Relaxed structures from a DFT study of Ti(N(CH3)2)2(C2H4)Cl adsorbed on Al-terminated Al3Ti(110)

They can include metastable forms and reference structures, such as a clean host or a free molecule. Learned potentials proposed many of the starting structures, and made any amorphous part.

A slab (Al88C6ClH16N2Ti25), relaxed in rev-vdW-DF2 with the first 64 atoms held:
138
Lattice="13.8447 0 0 -3.1364 13.4847 0 0 0 25" pbc="T T F"
Al 2.4 0.843 6
Al 9.322 0.843 6
Al 0.277 2.528 6
Al 7.2 2.528 6
Al 5.077 4.214 6
Al 11.999 4.214 6
Al 2.954 5.9 6
Al 9.877 5.9 6
Al 0.832 7.585 6
Al 7.754 7.585 6
Al -1.291 9.271 6
Al 5.631 9.271 6
Al 3.509 10.956 6
Al 10.431 10.956 6
Al 1.386 12.642 6
Al 8.309 12.642 6
Al 0 0 7.355
Ti 6.922 0 7.355
Al 4.8 1.686 7.355
Ti 11.722 1.686 7.355
Ti 2.677 3.371 7.355
Al 9.599 3.371 7.355
Al 0.554 5.057 7.355
Ti 7.477 5.057 7.355
Ti -1.568 6.742 7.355
Al 5.354 6.742 7.355
Ti 3.232 8.428 7.355
Al 10.154 8.428 7.355
Al 1.109 10.114 7.355
Ti 8.031 10.114 7.355
Ti -1.014 11.799 7.355
Al 5.909 11.799 7.355
Al 2.4 0.843 8.71
Al 9.322 0.843 8.71
Al 0.277 2.528 8.71
Al 7.2 2.528 8.71
Al 5.077 4.214 8.71
Al 11.999 4.214 8.71
Al 2.954 5.9 8.71
Al 9.877 5.9 8.71
Al 0.832 7.585 8.71
Al 7.754 7.585 8.71
Al -1.291 9.271 8.71
Al 5.631 9.271 8.71
Al 3.509 10.956 8.71
Al 10.431 10.956 8.71
Al 1.386 12.642 8.71
Al 8.309 12.642 8.71
Ti 0 0 10.066
Al 6.922 0 10.066
Ti 4.8 1.686 10.066
Al 11.722 1.686 10.066
Al 2.677 3.371 10.066
Ti 9.599 3.371 10.066
Ti 0.554 5.057 10.066
Al 7.477 5.057 10.066
Al -1.568 6.742 10.066
Ti 5.354 6.742 10.066
Al 3.232 8.428 10.066
Ti 10.154 8.428 10.066
Ti 1.109 10.114 10.066
Al 8.031 10.114 10.066
Al -1.014 11.799 10.066
Ti 5.909 11.799 10.066
Al 0.826 7.585 11.349
Al 2.405 0.85 11.423
Al 9.332 0.843 11.415
Al 7.207 2.523 11.384
Al 5.076 4.202 11.412
Al 11.987 4.22 11.379
Al 2.941 5.888 11.442
Al 9.866 5.902 11.415
Al 7.745 7.581 11.418
Al -1.294 9.279 11.414
Al 5.629 9.264 11.418
Al 3.515 10.949 11.414
Al 10.434 10.967 11.412
Al 1.396 12.643 11.364
Al 8.317 12.65 11.418
Al 0.281 2.541 11.454
Ti 11.745 1.723 12.794
Ti 2.67 3.359 12.777
Ti 7.453 5.031 12.787
Ti 12.254 6.76 12.762
Ti 3.209 8.405 12.778
Ti 8.035 10.119 12.78
Ti -0.987 11.82 12.768
Ti 3.812 13.471 12.764
Al 4.817 1.669 12.916
Al 9.594 3.373 12.943
Al 0.532 5.077 12.907
Al 1.118 10.123 12.933
Al 0.068 0.084 13.029
Al 10.141 8.441 12.972
Al 5.926 11.793 12.974
Al 5.294 6.675 13.072
Al 0.79 7.647 13.943
Al 7.242 2.5 14.016
Al 11.942 4.249 14.002
Al 1.445 12.591 13.973
Al 9.356 0.837 14.065
Al 9.84 5.914 14.062
Al 7.735 7.579 14.061
Al 5.626 9.249 14.061
Al -1.31 9.306 14.057
Al 3.535 10.924 14.06
Al 10.445 10.985 14.052
Al 8.333 12.663 14.062
Al 2.493 0.852 14.181
Al 5.066 4.128 14.153
Al 2.865 5.845 14.224
Al 0.282 2.644 14.28
Ti 2.475 3.283 15.79
H 0.311 5.72 15.909
N 2.616 1.017 16.122
N 2.432 5.571 16.12
H 0.567 0.392 16.181
H 4.747 0.94 16.293
H 1.119 7.223 16.444
Cl 4.825 3.494 16.482
H -0.394 3.899 16.486
C 1.128 6.113 16.527
C 0.287 3.041 16.564
H -1.391 12.626 16.616
C 1.516 0.219 16.707
H -0.313 2.125 16.657
H 4.453 6.037 16.662
C 3.849 0.55 16.785
H 0.757 12.927 16.773
C 3.429 6.212 17.01
H 3.259 7.304 17.035
C 1.351 3.211 17.571
H 0.909 5.889 17.587
H 1.376 0.444 17.779
H 3.869 0.872 17.843
H 3.343 5.823 18.04
H 1.604 2.342 18.185
H 1.353 4.135 18.153
